Relaxed surfaces of Nb4SiC2 (Cmcm)

Miller indices refer to the conventional cell with roughly a = 3.3 Å, b = 10.5 Å, c = 11.2 Å. A slab's termination, or an adsorbate's site, needn't be the most stable one. Unless it was free, the lattice is the bulk crystal's, which may come from another functional.

A (130) slab (16 C, 32 Nb and 8 Si atoms), relaxed in r2SCAN:
56
Lattice="7.1963 0 0 0 11.081 0 0 0 23.5052" pbc="T T F"
Si 6.758 8.311 7.224
Nb 2.079 8.311 7.704
Nb 4.649 6.759 7.827
Nb 4.649 9.862 7.827
C 2.513 6.201 7.923
C 2.513 10.421 7.923
C 5.381 0.726 8.285
C 5.381 4.815 8.285
Nb 0.329 5.595 8.321
Nb 0.329 11.027 8.321
Si 1.186 2.77 8.515
Nb 3.295 1.202 8.688
Nb 3.295 4.339 8.688
Nb 5.87 2.77 8.827
Si 4.48 8.311 9.8
Nb 7.004 8.311 9.864
Nb 2.415 6.757 10.142
Nb 2.415 9.864 10.142
C 0.275 6.222 10.355
C 0.275 10.4 10.355
Nb 5.291 5.6 10.577
Nb 5.291 11.022 10.577
C 3.142 0.714 10.78
C 3.142 4.826 10.78
Nb 1.015 1.252 11.037
Nb 1.015 4.288 11.037
Nb 3.645 2.77 11.221
Si 6.145 2.77 11.302
Si 2.204 8.311 12.203
Nb 4.703 8.311 12.284
Nb 0.136 6.793 12.468
Nb 0.136 9.829 12.468
C 5.206 6.255 12.725
C 5.206 10.367 12.725
Nb 3.057 0.059 12.929
Nb 3.057 5.481 12.929
C 0.877 0.681 13.15
C 0.877 4.859 13.15
Nb 5.933 1.217 13.364
Nb 5.933 4.324 13.364
Nb 1.344 2.77 13.641
Si 3.868 2.77 13.705
Nb 2.478 8.311 14.679
Nb 5.054 6.742 14.817
Nb 5.054 9.879 14.817
Si 7.162 8.311 14.99
Nb 0.822 0.054 15.184
Nb 0.822 5.486 15.184
C 2.967 6.266 15.22
C 2.967 10.355 15.22
C 5.835 0.66 15.582
C 5.835 4.881 15.582
Nb 3.699 1.219 15.678
Nb 3.699 4.322 15.678
Nb 6.269 2.77 15.801
Si 1.59 2.77 16.282

A (130) slab with H added as an adsorbate (16 C, 1 H, 32 Nb and 8 Si atoms), relaxed in r2SCAN with the first 32 atoms held:
57
Lattice="7.1963 0 0 0 11.081 0 0 0 23.5052" pbc="T T F"
Si 6.758 8.311 5.974
Nb 2.079 8.311 6.454
Nb 4.649 6.759 6.577
Nb 4.649 9.862 6.577
C 2.513 6.201 6.673
C 2.513 10.421 6.673
C 5.381 0.726 7.035
C 5.381 4.815 7.035
Nb 0.329 5.595 7.071
Nb 0.329 11.027 7.071
Si 1.186 2.77 7.265
Nb 3.295 1.202 7.438
Nb 3.295 4.339 7.438
Nb 5.87 2.77 7.577
Si 4.48 8.311 8.55
Nb 7.004 8.311 8.614
Nb 2.415 6.757 8.892
Nb 2.415 9.864 8.892
C 0.275 6.222 9.105
C 0.275 10.4 9.105
Nb 5.291 5.6 9.327
Nb 5.291 11.022 9.327
C 3.142 0.714 9.53
C 3.142 4.826 9.53
Nb 1.015 1.252 9.787
Nb 1.015 4.288 9.787
Nb 3.645 2.77 9.971
Si 6.145 2.77 10.052
Si 2.204 8.311 10.953
Nb 4.703 8.311 11.034
Nb 0.136 6.793 11.218
Nb 0.136 9.829 11.218
C 5.207 6.249 11.476
C 5.207 10.373 11.476
Nb 3.055 0.066 11.679
Nb 3.055 5.475 11.679
C 0.876 0.682 11.898
C 0.876 4.858 11.898
Nb 5.933 1.224 12.12
Nb 5.933 4.316 12.12
Nb 1.351 2.77 12.36
Si 3.864 2.77 12.46
Nb 2.47 8.311 13.434
Nb 5.045 6.736 13.564
Nb 5.045 9.886 13.564
Si 7.151 8.311 13.722
Nb 0.836 0.096 13.936
Nb 0.836 5.445 13.936
C 2.963 6.267 13.958
C 2.963 10.355 13.958
C 5.85 0.647 14.318
C 5.85 4.894 14.318
Nb 3.707 1.229 14.457
Nb 3.707 4.312 14.457
Nb 6.232 2.77 14.589
Si 1.543 2.771 14.975
H 4.491 2.77 15.563

A (130) slab with H added as an adsorbate (16 C, 1 H, 32 Nb and 8 Si atoms), relaxed in r2SCAN with the first 32 atoms held:
57
Lattice="7.1963 0 0 0 11.081 0 0 0 23.5052" pbc="T T F"
Si 6.758 8.311 5.974
Nb 2.079 8.311 6.454
Nb 4.649 6.759 6.577
Nb 4.649 9.862 6.577
C 2.513 6.201 6.673
C 2.513 10.421 6.673
C 5.381 0.726 7.035
C 5.381 4.815 7.035
Nb 0.329 5.595 7.071
Nb 0.329 11.027 7.071
Si 1.186 2.77 7.265
Nb 3.295 1.202 7.438
Nb 3.295 4.339 7.438
Nb 5.87 2.77 7.577
Si 4.48 8.311 8.55
Nb 7.004 8.311 8.614
Nb 2.415 6.757 8.892
Nb 2.415 9.864 8.892
C 0.275 6.222 9.105
C 0.275 10.4 9.105
Nb 5.291 5.6 9.327
Nb 5.291 11.022 9.327
C 3.142 0.714 9.53
C 3.142 4.826 9.53
Nb 1.015 1.252 9.787
Nb 1.015 4.288 9.787
Nb 3.645 2.77 9.971
Si 6.145 2.77 10.052
Si 2.204 8.311 10.953
Nb 4.703 8.311 11.034
Nb 0.136 6.793 11.218
Nb 0.136 9.829 11.218
C 5.21 6.259 11.494
C 5.21 10.363 11.494
Nb 3.065 0.064 11.677
Nb 3.065 5.477 11.677
C 0.878 0.682 11.893
C 0.878 4.858 11.893
Nb 5.935 1.228 12.106
Nb 5.935 4.313 12.106
Nb 1.339 2.77 12.389
Si 3.86 2.77 12.446
Nb 2.503 8.311 13.436
Nb 5.051 6.737 13.59
Nb 5.051 9.885 13.59
Si 7.181 8.311 13.7
Nb 0.825 0.046 13.914
Nb 0.825 5.494 13.914
C 2.942 6.214 13.941
C 2.942 10.407 13.942
C 5.838 0.676 14.318
C 5.838 4.865 14.318
Nb 3.705 1.234 14.424
Nb 3.705 4.307 14.424
H 4.25 8.311 14.415
Nb 6.293 2.77 14.566
Si 1.603 2.771 15.036

A (130) slab with N added as an adsorbate (16 C, 1 N, 32 Nb and 8 Si atoms), relaxed in r2SCAN with the first 32 atoms held:
57
Lattice="7.1963 0 0 0 11.081 0 0 0 23.5052" pbc="T T F"
Si 6.758 8.311 5.974
Nb 2.079 8.311 6.454
Nb 4.649 6.759 6.577
Nb 4.649 9.862 6.577
C 2.513 6.201 6.673
C 2.513 10.421 6.673
C 5.381 0.726 7.035
C 5.381 4.815 7.035
Nb 0.329 5.595 7.071
Nb 0.329 11.027 7.071
Si 1.186 2.77 7.265
Nb 3.295 1.202 7.438
Nb 3.295 4.339 7.438
Nb 5.87 2.77 7.577
Si 4.48 8.311 8.55
Nb 7.004 8.311 8.614
Nb 2.415 6.757 8.892
Nb 2.415 9.864 8.892
C 0.275 6.222 9.105
C 0.275 10.4 9.105
Nb 5.291 5.6 9.327
Nb 5.291 11.022 9.327
C 3.142 0.714 9.53
C 3.142 4.826 9.53
Nb 1.015 1.252 9.787
Nb 1.015 4.288 9.787
Nb 3.645 2.77 9.971
Si 6.145 2.77 10.052
Si 2.204 8.311 10.953
Nb 4.703 8.311 11.034
Nb 0.136 6.793 11.218
Nb 0.136 9.829 11.218
C 5.205 6.24 11.481
C 5.205 10.382 11.481
Nb 3.046 0.056 11.672
Nb 3.046 5.485 11.672
C 0.868 0.68 11.895
C 0.868 4.861 11.895
Nb 5.915 1.242 12.126
Nb 5.915 4.299 12.126
Nb 1.322 2.77 12.365
Si 3.828 2.77 12.441
Nb 2.466 8.311 13.449
Nb 5.052 6.727 13.565
Nb 5.052 9.895 13.566
Si 7.148 8.311 13.681
Nb 0.883 0.13 13.942
Nb 0.883 5.412 13.941
C 2.97 6.281 13.988
C 2.97 10.342 13.988
C 5.909 0.633 14.243
C 5.908 4.908 14.243
Nb 3.723 1.281 14.487
Nb 3.723 4.261 14.487
Nb 6.229 2.771 14.722
Si 1.532 2.77 14.984
N 4.552 2.771 15.666

A (130) slab with N added as an adsorbate (16 C, 1 N, 32 Nb and 8 Si atoms), relaxed in r2SCAN with the first 32 atoms held:
57
Lattice="7.1963 0 0 0 11.081 0 0 0 23.5052" pbc="T T F"
Si 6.758 8.311 5.974
Nb 2.079 8.311 6.454
Nb 4.649 6.759 6.577
Nb 4.649 9.862 6.577
C 2.513 6.201 6.673
C 2.513 10.421 6.673
C 5.381 0.726 7.035
C 5.381 4.815 7.035
Nb 0.329 5.595 7.071
Nb 0.329 11.027 7.071
Si 1.186 2.77 7.265
Nb 3.295 1.202 7.438
Nb 3.295 4.339 7.438
Nb 5.87 2.77 7.577
Si 4.48 8.311 8.55
Nb 7.004 8.311 8.614
Nb 2.415 6.757 8.892
Nb 2.415 9.864 8.892
C 0.275 6.222 9.105
C 0.275 10.4 9.105
Nb 5.291 5.6 9.327
Nb 5.291 11.022 9.327
C 3.142 0.714 9.53
C 3.142 4.826 9.53
Nb 1.015 1.252 9.787
Nb 1.015 4.288 9.787
Nb 3.645 2.77 9.971
Si 6.145 2.77 10.052
Si 2.204 8.311 10.953
Nb 4.703 8.311 11.034
Nb 0.136 6.793 11.218
Nb 0.136 9.829 11.218
C 5.207 6.254 11.475
C 5.207 10.367 11.475
Nb 3.059 0.033 11.664
Nb 3.059 5.508 11.664
C 0.888 0.682 11.896
C 0.888 4.858 11.896
Nb 5.936 1.219 12.113
Nb 5.936 4.321 12.113
Nb 1.354 2.77 12.41
Si 3.88 2.77 12.473
Nb 2.475 8.311 13.431
Nb 5.059 6.752 13.563
Nb 5.059 9.87 13.563
Si 7.166 8.311 13.738
Nb 0.834 0.032 13.916
Nb 0.834 5.509 13.916
C 2.986 6.269 13.95
C 2.986 10.352 13.95
C 5.849 0.647 14.31
C 5.849 4.893 14.31
Nb 3.725 1.248 14.473
Nb 6.316 2.77 14.529
Nb 3.725 4.293 14.473
Si 1.504 2.77 15.108
N 3.168 2.77 15.726

A (130) slab (16 C, 32 Nb and 8 Si atoms), relaxed in HSE06+D4 with the first 32 atoms held:
56
Lattice="7.1963 0 0 0 11.081 0 0 0 23.5052" pbc="T T F"
Si 6.758 8.311 5.974
Nb 2.079 8.311 6.454
Nb 4.649 6.759 6.577
Nb 4.649 9.862 6.577
C 2.513 6.201 6.673
C 2.513 10.421 6.673
C 5.381 0.726 7.035
C 5.381 4.815 7.035
Nb 0.329 5.595 7.071
Nb 0.329 11.027 7.071
Si 1.186 2.77 7.265
Nb 3.295 1.202 7.438
Nb 3.295 4.339 7.438
Nb 5.87 2.77 7.577
Si 4.48 8.311 8.55
Nb 7.004 8.311 8.614
Nb 2.415 6.757 8.892
Nb 2.415 9.864 8.892
C 0.275 6.222 9.105
C 0.275 10.4 9.105
Nb 5.291 5.6 9.327
Nb 5.291 11.022 9.327
C 3.142 0.714 9.53
C 3.142 4.826 9.53
Nb 1.015 1.252 9.787
Nb 1.015 4.288 9.787
Nb 3.645 2.77 9.971
Si 6.145 2.77 10.052
Si 2.204 8.311 10.953
Nb 4.703 8.311 11.034
Nb 0.136 6.793 11.218
Nb 0.136 9.829 11.218
C 5.203 6.261 11.451
C 5.203 10.361 11.451
Nb 3.046 0.053 11.65
Nb 3.046 5.487 11.65
C 0.87 0.685 11.866
C 0.87 4.856 11.866
Nb 5.925 1.2 12.071
Nb 5.925 4.341 12.071
Nb 1.346 2.77 12.337
Si 3.876 2.77 12.418
Nb 2.465 8.311 13.408
Nb 5.038 6.731 13.528
Nb 5.038 9.89 13.528
Si 7.141 8.311 13.667
Nb 0.818 0.07 13.884
Nb 0.818 5.47 13.884
C 2.955 6.268 13.924
C 2.955 10.354 13.924
C 5.82 0.663 14.266
C 5.82 4.878 14.266
Nb 3.688 1.211 14.361
Nb 3.688 4.329 14.361
Nb 6.243 2.77 14.457
Si 1.578 2.77 14.941

A (130) slab with H added as an adsorbate (16 C, 1 H, 32 Nb and 8 Si atoms), relaxed in HSE06+D4 with the first 32 atoms held:
57
Lattice="7.1963 0 0 0 11.081 0 0 0 23.5052" pbc="T T F"
Si 6.758 8.311 5.974
Nb 2.079 8.311 6.454
Nb 4.649 6.759 6.577
Nb 4.649 9.862 6.577
C 2.513 6.201 6.673
C 2.513 10.421 6.673
C 5.381 0.726 7.035
C 5.381 4.815 7.035
Nb 0.329 5.595 7.071
Nb 0.329 11.027 7.071
Si 1.186 2.77 7.265
Nb 3.295 1.202 7.438
Nb 3.295 4.339 7.438
Nb 5.87 2.77 7.577
Si 4.48 8.311 8.55
Nb 7.004 8.311 8.614
Nb 2.415 6.757 8.892
Nb 2.415 9.864 8.892
C 0.275 6.222 9.105
C 0.275 10.4 9.105
Nb 5.291 5.6 9.327
Nb 5.291 11.022 9.327
C 3.142 0.714 9.53
C 3.142 4.826 9.53
Nb 1.015 1.252 9.787
Nb 1.015 4.288 9.787
Nb 3.645 2.77 9.971
Si 6.145 2.77 10.052
Si 2.204 8.311 10.953
Nb 4.703 8.311 11.034
Nb 0.136 6.793 11.218
Nb 0.136 9.829 11.218
C 5.202 6.251 11.452
C 5.202 10.37 11.452
Nb 3.041 0.06 11.651
Nb 3.041 5.48 11.651
C 0.867 0.686 11.863
C 0.867 4.854 11.863
Nb 5.922 1.212 12.078
Nb 5.922 4.329 12.078
Nb 1.34 2.77 12.31
Si 3.862 2.77 12.425
Nb 2.456 8.311 13.41
Nb 5.024 6.722 13.524
Nb 5.024 9.9 13.524
Si 7.121 8.311 13.641
Nb 0.819 0.113 13.883
Nb 0.82 5.427 13.883
C 2.942 6.265 13.911
C 2.942 10.356 13.911
C 5.826 0.652 14.248
C 5.826 4.888 14.249
Nb 3.685 1.222 14.391
Nb 3.685 4.319 14.391
Nb 6.187 2.77 14.504
Si 1.512 2.771 14.892
H 4.459 2.77 15.474

A (130) slab with N added as an adsorbate (16 C, 1 N, 32 Nb and 8 Si atoms), relaxed in HSE06+D4 with the first 32 atoms held:
57
Lattice="7.1963 0 0 0 11.081 0 0 0 23.5052" pbc="T T F"
Si 6.758 8.311 5.974
Nb 2.079 8.311 6.454
Nb 4.649 6.759 6.577
Nb 4.649 9.862 6.577
C 2.513 6.201 6.673
C 2.513 10.421 6.673
C 5.381 0.726 7.035
C 5.381 4.815 7.035
Nb 0.329 5.595 7.071
Nb 0.329 11.027 7.071
Si 1.186 2.77 7.265
Nb 3.295 1.202 7.438
Nb 3.295 4.339 7.438
Nb 5.87 2.77 7.577
Si 4.48 8.311 8.55
Nb 7.004 8.311 8.614
Nb 2.415 6.757 8.892
Nb 2.415 9.864 8.892
C 0.275 6.222 9.105
C 0.275 10.4 9.105
Nb 5.291 5.6 9.327
Nb 5.291 11.022 9.327
C 3.142 0.714 9.53
C 3.142 4.826 9.53
Nb 1.015 1.252 9.787
Nb 1.015 4.288 9.787
Nb 3.645 2.77 9.971
Si 6.145 2.77 10.052
Si 2.204 8.311 10.953
Nb 4.703 8.311 11.034
Nb 0.136 6.793 11.218
Nb 0.136 9.829 11.218
C 5.198 6.245 11.454
C 5.199 10.377 11.454
Nb 3.03 0.051 11.644
Nb 3.03 5.49 11.644
C 0.858 0.683 11.86
C 0.858 4.858 11.86
Nb 5.903 1.225 12.083
Nb 5.903 4.316 12.082
Nb 1.306 2.77 12.309
Si 3.824 2.77 12.402
Nb 2.443 8.311 13.428
Nb 5.029 6.718 13.523
Nb 5.03 9.904 13.523
Si 7.122 8.311 13.618
Nb 0.865 0.141 13.888
Nb 0.865 5.4 13.888
C 2.95 6.279 13.939
C 2.95 10.344 13.939
C 5.891 0.636 14.181
C 5.891 4.906 14.181
Nb 3.713 1.278 14.421
Nb 3.713 4.264 14.421
Nb 6.206 2.771 14.64
Si 1.517 2.77 14.902
N 4.543 2.771 15.572

A (130) slab (20 C, 40 Nb and 10 Si atoms), relaxed in r2SCAN:
70
Lattice="7.1963 0 0 0 11.081 0 0 0 25.9005" pbc="T T F"
Si 6.762 8.311 7.236
Nb 2.088 8.311 7.696
Nb 4.651 6.755 7.826
Nb 4.651 9.867 7.826
C 2.519 6.201 7.917
C 2.519 10.421 7.917
C 5.375 0.728 8.296
C 5.375 4.812 8.296
Nb 0.324 5.58 8.311
Nb 0.324 11.041 8.311
Si 1.174 2.77 8.496
Nb 3.285 1.212 8.682
Nb 3.285 4.328 8.682
Nb 5.866 2.77 8.842
Si 4.488 8.311 9.798
Nb 7.02 8.311 9.88
Nb 2.42 6.754 10.13
Nb 2.42 9.868 10.13
C 0.276 6.211 10.338
C 0.276 10.41 10.338
Nb 5.28 5.575 10.587
Nb 5.28 11.047 10.587
C 3.135 0.724 10.777
C 3.135 4.817 10.777
Nb 1.019 1.255 11.02
Nb 1.019 4.286 11.02
Nb 3.645 2.77 11.236
Si 6.149 2.77 11.331
Si 2.219 8.311 12.18
Nb 4.735 8.311 12.282
Nb 0.136 6.749 12.457
Nb 0.136 9.873 12.457
C 5.199 6.233 12.748
C 5.199 10.388 12.748
Nb 3.039 0 12.95
Nb 3.039 5.541 12.95
C 0.878 0.693 13.153
C 0.878 4.848 13.153
Nb 5.941 1.209 13.444
Nb 5.941 4.332 13.444
Nb 1.342 2.77 13.619
Si 3.858 2.77 13.721
Si 7.125 8.311 14.569
Nb 2.433 8.311 14.664
Nb 5.058 6.795 14.88
Nb 5.058 9.826 14.88
C 2.942 6.264 15.124
C 2.942 10.357 15.124
Nb 0.797 0.034 15.313
Nb 0.797 5.506 15.313
C 5.801 0.671 15.563
C 5.801 4.87 15.563
Nb 3.657 1.213 15.77
Nb 3.657 4.327 15.77
Nb 6.253 2.77 16.021
Si 1.589 2.77 16.103
Nb 0.212 8.311 17.059
Nb 2.792 6.753 17.218
Nb 2.792 9.869 17.218
Si 4.903 8.311 17.405
Nb 5.753 0.04 17.59
Nb 5.753 5.501 17.59
C 0.702 6.269 17.605
C 0.702 10.353 17.605
C 3.559 0.66 17.983
C 3.559 4.88 17.983
Nb 1.427 1.214 18.074
Nb 1.427 4.326 18.074
Nb 3.99 2.77 18.204
Si 6.512 2.77 18.665

A (131) slab (20 C, 40 Nb and 10 Si atoms), relaxed in r2SCAN with the first 27 atoms held:
70
Lattice="7.1963 0 0 2.2708 11.337 0 0 0 26.245" pbc="T T F"
Nb 2.655 9.819 11.109
C 7.678 10.447 11.464
Nb 5.555 10.908 11.831
Nb 4.68 5.188 12.073
Si 6.769 6.767 12.113
C 2.557 4.616 12.216
Nb 2.087 6.744 12.221
Nb 5.877 1.05 12.339
C 5.408 3.179 12.344
Nb 7.58 3.897 12.28
Si 1.196 1.027 12.447
Nb 3.284 2.607 12.487
Nb 4.68 8.223 12.729
C 2.557 8.685 13.096
Nb 7.58 9.313 13.451
C 5.408 9.941 13.806
Nb 3.284 10.402 14.172
Nb 2.409 4.682 14.414
Si 4.498 6.261 14.454
Nb 5.309 3.391 14.621
C 7.482 4.11 14.557
Nb 7.013 6.238 14.562
Nb 3.606 0.544 14.68
C 3.137 2.672 14.685
Si 6.121 0.521 14.788
Nb 1.013 2.1 14.829
Nb 2.409 7.717 15.07
Si 4.126 7.858 7.266
C 7.102 5.637 7.512
Nb 2.024 6.228 7.531
Si 5.836 2.27 7.559
C 2.806 4.267 7.555
Nb 3.361 2.323 7.75
Nb 6.628 7.733 7.726
Nb 4.922 4.983 7.779
Nb 7.896 3.706 7.902
Nb 1.992 9.202 8.149
C 7.064 9.724 8.367
Nb 4.89 10.253 8.904
C 2.746 10.931 9.048
Nb 5.564 0.074 9.446
Nb 6.996 5.694 9.795
Si 1.857 7.299 9.794
Nb 0.951 1.499 9.908
C 4.853 5.125 9.896
Nb 4.382 7.253 9.861
C 7.673 3.659 10.034
Nb 2.649 4.455 9.987
Si 3.459 1.48 10.061
Nb 5.55 3.093 10.14
Nb 6.974 8.716 10.435
C 4.831 9.199 10.739
C 7.493 8.202 15.427
Nb 5.313 8.75 15.702
C 3.123 9.479 16.152
Nb 8.132 9.967 16.592
Nb 7.348 4.188 16.709
Nb 3.117 2.89 16.818
Nb 4.747 5.731 16.876
Nb 1.374 0.091 16.96
Nb 6.023 1.677 17.04
C 5.253 3.642 17.001
C 0.943 2.212 17.081
Si 2.256 5.663 17.195
Nb 7.328 7.154 17.292
Si 3.856 0.328 17.372
C 5.233 7.625 17.815
Nb 3.053 8.25 17.846
C 8.02 8.805 18.362
Nb 6.017 9.384 18.559

A (001) slab (4 C, 8 Nb and 2 Si atoms), relaxed in r2SCAN with the first 6 atoms held:
14
Lattice="3.3006 0 0 1.6503 5.2226 0 0 0 24.3084" pbc="T T F"
Nb 0 0 10.16
C 3.301 3.793 10.849
Nb 1.65 2.432 11.378
Si 3.301 1.119 12.931
Nb 3.301 4.44 12.931
Nb 1.65 2.432 14.483
Si 1.65 4.116 7.363
Nb 1.65 0.75 7.593
Nb 3.301 2.867 8.907
C 1.65 1.452 9.506
C 3.301 3.803 15.015
Nb 3.301 0.053 15.585
C 1.65 1.398 16.491
Nb 3.301 2.728 16.832

A (023) slab (32 C, 64 Nb and 16 Si atoms), relaxed in r2SCAN:
112
Lattice="6.6013 0 0 1.6503 19.1902 0 0 0 26.8427" pbc="T T F"
Nb 1.652 16.017 7.725
Nb 3.229 18.763 7.87
Nb 6.675 18.761 7.87
Nb 3.302 1.985 7.975
Nb 6.601 1.998 7.994
Nb 3.301 5.704 8.295
Nb 6.602 5.702 8.296
C 1.651 7.033 8.506
C 4.951 7.034 8.504
Si 1.656 3.716 8.718
Si 4.946 3.717 8.719
C 3.267 16.764 8.712
C 6.637 16.765 8.711
Si 1.652 13.506 8.902
C 3.301 0.233 9.032
C 6.602 0.291 9.128
C 1.651 10.012 9.105
C 4.951 10.029 9.097
Nb 3.3 8.453 9.166
Nb 6.602 8.454 9.166
Si 4.949 13.399 9.155
Nb 3.291 11.427 9.419
Nb 6.611 11.43 9.414
Nb 4.949 17.47 9.907
Nb 3.311 15.038 10.114
Nb 6.59 15.036 10.112
Nb 1.652 17.588 10.084
Nb 1.666 0.973 10.527
Nb 4.936 0.973 10.525
Nb 1.651 6.234 10.66
Nb 4.951 6.235 10.661
Nb 3.301 3.712 10.805
Nb 6.602 3.712 10.801
Nb 1.648 9.779 11.308
Nb 4.953 9.78 11.307
C 3.3 11.273 11.52
C 6.602 11.276 11.516
C 6.601 1.794 11.848
Si 3.301 7.813 11.802
Si 6.601 7.807 11.804
C 3.301 1.797 11.863
Nb 1.651 12.816 11.875
Nb 4.95 12.819 11.859
C 1.652 4.539 12.026
C 4.949 4.54 12.025
Si 3.326 17.746 12.036
Si 6.575 17.746 12.025
C 3.297 14.368 12.161
C 6.605 14.365 12.155
Nb 1.65 15.793 12.561
Nb 4.951 15.786 12.561
Nb 1.649 2.641 13.029
Nb 4.953 2.644 13.028
Nb 3.303 0.068 13.222
Nb 6.598 0.058 13.209
Nb 3.299 5.324 13.425
Nb 6.603 5.333 13.418
Nb 3.304 10.599 13.634
Nb 6.599 10.589 13.621
Nb 1.652 8.016 13.813
Nb 4.949 8.013 13.814
Nb 3.301 14.055 14.281
Nb 6.601 14.061 14.282
C 1.654 15.479 14.682
C 4.947 15.482 14.688
C 1.649 6.118 14.817
C 4.953 6.117 14.818
Si 1.625 12.102 14.807
Si 4.977 12.102 14.817
Si 3.301 2.85 15.038
Si 6.601 2.844 15.041
C 3.3 8.863 14.994
C 6.601 8.86 14.979
Nb 3.3 17.031 14.967
Nb 6.602 17.029 14.983
C 1.651 18.575 15.323
C 4.95 18.571 15.326
Nb 1.652 0.878 15.535
Nb 4.949 0.877 15.535
Nb 3.3 6.945 16.041
Nb 6.601 6.945 16.038
Nb 1.65 4.423 16.183
Nb 4.951 4.422 16.182
Nb 1.635 9.684 16.316
Nb 4.966 9.684 16.318
Nb 1.64 14.809 16.729
Nb 4.962 14.811 16.731
Nb 3.299 12.26 16.759
Nb 6.603 12.377 16.936
Nb 1.66 18.42 17.424
Nb 4.942 18.417 17.428
C 1.65 0.645 17.738
C 4.951 0.628 17.746
Nb 3.3 2.203 17.677
Nb 6.602 2.204 17.677
C 3.3 10.367 17.715
Si 6.603 16.448 17.688
C 6.601 10.424 17.81
Si 3.299 16.341 17.94
Si 1.645 6.941 18.125
Si 4.955 6.94 18.123
C 1.684 13.083 18.131
C 4.916 13.083 18.131
C 1.65 3.624 18.337
C 4.951 3.623 18.339
Nb 3.3 4.955 18.547
Nb 6.601 4.953 18.548
Nb 3.301 8.659 18.848
Nb 6.6 8.672 18.867
Nb 1.722 11.085 18.973
Nb 4.877 11.087 18.973
Nb 3.299 13.831 19.118
